Relaxed surfaces of Rb2UPbO6 (Fm-3m)

Miller indices refer to the conventional cell with roughly a = 8.5 Å. A slab's termination, or an adsorbate's site, needn't be the most stable one. Unless it was free, the lattice is the bulk crystal's, which may come from another functional.

A (100) slab (18 O, 3 Pb, 6 Rb and 3 U atoms), relaxed in r2SCAN:
30
Lattice="6.0518 0 0 0 6.0518 0 0 0 28.7377" pbc="T T F"
Rb 3.026 0 7.943
O 3.026 3.026 8.126
O 1.531 1.47 10.001
O 4.52 1.47 10.001
U 3.026 3.026 9.998
O 1.531 4.582 10.001
O 4.52 4.582 10.001
Pb 0 0 10.189
O 3.026 3.026 12.04
Rb 0 3.026 12.147
Rb 3.026 0 12.189
O 0 0 12.343
U 0 0 14.369
O 1.482 1.485 14.369
O 4.57 1.485 14.369
Pb 3.026 3.026 14.369
O 1.482 4.567 14.369
O 4.57 4.567 14.369
O 0 0 16.394
Rb 3.026 0 16.549
Rb 0 3.026 16.59
O 3.026 3.026 16.698
Pb 0 0 18.549
O 1.531 1.47 18.737
O 4.52 1.47 18.737
U 3.026 3.026 18.74
O 1.531 4.582 18.737
O 4.52 4.582 18.737
O 3.026 3.026 20.611
Rb 3.026 0 20.795

A (100) slab (18 O, 3 Pb, 6 Rb and 3 U atoms), relaxed in r2SCAN with the first 10 atoms held:
30
Lattice="6.0518 0 0 0 6.0518 0 0 0 26.6594" pbc="T T F"
Pb 0 0 12.229
O 1.556 1.556 12.229
O 4.496 1.556 12.229
U 3.026 3.026 12.229
O 1.556 4.496 12.229
O 4.496 4.496 12.229
O 3.026 3.026 14.308
O 0 0 14.43
Rb 3.026 0 14.369
Rb 0 3.026 14.369
O 1.392 1.392 7.842
O 4.659 1.392 7.842
O 1.392 4.659 7.842
O 4.659 4.659 7.842
U 0 0 7.939
Pb 3.026 3.026 7.948
O 0 0 10.035
Rb 3.026 0 10.096
Rb 0 3.026 10.096
O 3.026 3.026 10.118
U 0 0 16.507
O 1.474 1.474 16.481
O 4.578 1.474 16.481
O 1.474 4.578 16.481
O 4.578 4.578 16.481
Pb 3.026 3.026 16.563
O 0 0 18.456
O 3.026 3.026 18.642
Rb 3.026 0 18.697
Rb 0 3.026 18.697

A (110) slab (24 O, 4 Pb, 8 Rb and 4 U atoms), relaxed in r2SCAN:
40
Lattice="6.0518 0 0 0 8.5585 0 0 0 27.9169" pbc="T T F"
O 1.407 0 8.096
O 4.644 0 8.096
Rb 3.026 2.036 9.12
O 0 2.351 9.117
O 0 6.208 9.117
Rb 3.026 6.522 9.12
U 0 0 9.322
Pb 0 4.279 9.619
O 1.451 0 10.855
O 4.601 0 10.855
O 1.607 4.279 10.974
O 4.445 4.279 10.974
Pb 3.026 0 12.376
Rb 0 2.106 12.447
Rb 0 6.453 12.447
O 3.026 2.222 12.456
U 3.026 4.279 12.495
O 3.026 6.336 12.456
O 1.538 4.279 13.946
O 4.514 4.279 13.946
O 1.488 0 13.971
O 4.564 0 13.971
U 0 0 15.422
O 0 2.057 15.46
Rb 3.026 2.173 15.47
Pb 0 4.279 15.541
Rb 3.026 6.385 15.47
O 0 6.502 15.46
O 1.419 0 16.942
O 4.633 0 16.942
O 1.575 4.279 17.062
O 4.477 4.279 17.062
Pb 3.026 0 18.298
U 3.026 4.279 18.595
O 3.026 1.929 18.799
Rb 0 2.243 18.797
Rb 0 6.315 18.797
O 3.026 6.63 18.799
O 1.618 4.279 19.821
O 4.433 4.279 19.821

A (210) slab (36 O, 6 Pb, 12 Rb and 6 U atoms), relaxed in r2SCAN with the first 30 atoms held:
60
Lattice="8.5585 0 0 -4.2792 9.5687 0 0 0 28.2571" pbc="T T F"
Pb 0 3.827 11.723
O 2.201 3.827 11.723
U 4.279 3.827 11.723
O 6.358 3.827 11.723
O 4.279 8.639 11.668
O 0 8.584 11.777
Rb 2.14 0.957 12.68
Rb 6.419 0.957 12.68
O 4.279 5.686 12.652
O 0 5.796 12.707
O 4.279 2.898 13.582
O -2.078 7.655 13.636
U 0 7.655 13.636
O 2.078 7.655 13.636
Pb 4.279 7.655 13.636
O 0 2.843 13.691
O 0 0.055 14.621
Rb -2.14 4.784 14.593
Rb 2.14 4.784 14.593
O 0 9.514 14.566
O 0 6.725 15.495
U 0 1.914 15.55
O 2.078 1.914 15.55
Pb 4.279 1.914 15.55
O 6.48 1.914 15.55
O 4.279 6.671 15.605
O 0 3.773 16.48
O 4.279 3.882 16.534
Rb -2.14 8.612 16.507
Rb 2.14 8.612 16.507
O 0 1.054 8.17
Rb 2.029 3.007 8.814
Rb 6.53 3.007 8.814
O 4.279 7.818 9.019
O -1.953 9.457 9.502
O 1.953 9.457 9.502
U 4.279 9.536 9.739
O 0 4.645 9.836
Pb 4.279 0.04 9.938
O 4.279 4.639 9.976
Rb -2.157 6.585 10.576
Rb 2.157 6.585 10.576
O 0 1.704 10.74
O 4.279 1.972 10.674
Pb 0 5.793 17.36
O 4.279 0.938 17.496
O 0 1.059 17.467
O -2.043 5.681 17.544
O 2.043 5.681 17.544
U 4.279 5.752 17.458
O 4.279 7.643 18.242
O 0 7.765 18.513
Rb 2.251 2.909 18.556
Rb 6.307 2.909 18.556
O 4.279 4.878 19.095
Pb 4.279 9.45 19.335
U 0 9.521 19.379
O -2.023 9.466 19.517
O 2.023 9.466 19.517
O 4.279 1.582 20.249

A (111) slab (36 O, 6 Pb, 12 Rb and 6 U atoms), relaxed in r2SCAN:
60
Lattice="6.0518 0 0 0 10.482 0 0 0 30.7237" pbc="T T F"
Pb 0 3.521 7.921
Rb 3.026 1.606 9.089
Rb 0 7.126 9.082
O 0 1.76 9.175
O 1.537 4.365 9.19
O 4.515 4.365 9.19
O 3.026 6.766 9.34
O 1.372 9.727 9.36
O 4.68 9.727 9.36
U 0 0.039 10.427
U 3.026 5.211 10.398
Rb 3.026 8.712 11.544
O 1.468 0.908 11.614
O 4.584 0.908 11.614
Rb 0 3.52 11.63
O 3.026 3.541 11.561
O 1.528 6.066 11.648
O 4.523 6.066 11.648
O 0 8.774 11.688
Pb 3.026 1.751 12.909
Pb 0 6.985 12.883
O 1.479 2.664 14.145
O 4.573 2.664 14.145
Rb 3.026 5.255 14.109
O 3.026 10.433 14.132
Rb 0 10.471 14.116
O 0 5.184 14.206
O 1.562 7.872 14.188
O 4.49 7.872 14.188
U 0 3.494 15.362
U 3.026 8.735 15.362
O 0 1.804 16.518
O 1.562 9.598 16.535
O 4.49 9.598 16.535
Rb 3.026 1.733 16.615
O 1.479 4.324 16.578
O 4.573 4.324 16.578
Rb 0 6.999 16.608
O 3.026 7.037 16.591
Pb 0 0.003 17.84
Pb 3.026 5.237 17.815
O 0 8.696 19.036
O 1.528 0.922 19.076
O 4.523 0.922 19.076
Rb 0 3.468 19.094
O 1.468 6.08 19.11
O 4.584 6.08 19.11
O 3.026 3.447 19.163
Rb 3.026 8.758 19.179
U 3.026 1.777 20.326
U 0 6.949 20.296
O 3.026 0.222 21.383
O 1.372 7.743 21.364
O 4.68 7.743 21.364
O 1.537 2.623 21.534
O 4.515 2.623 21.534
O 0 5.228 21.548
Rb 3.026 5.382 21.635
Rb 0 10.344 21.641
Pb 0 3.467 22.803
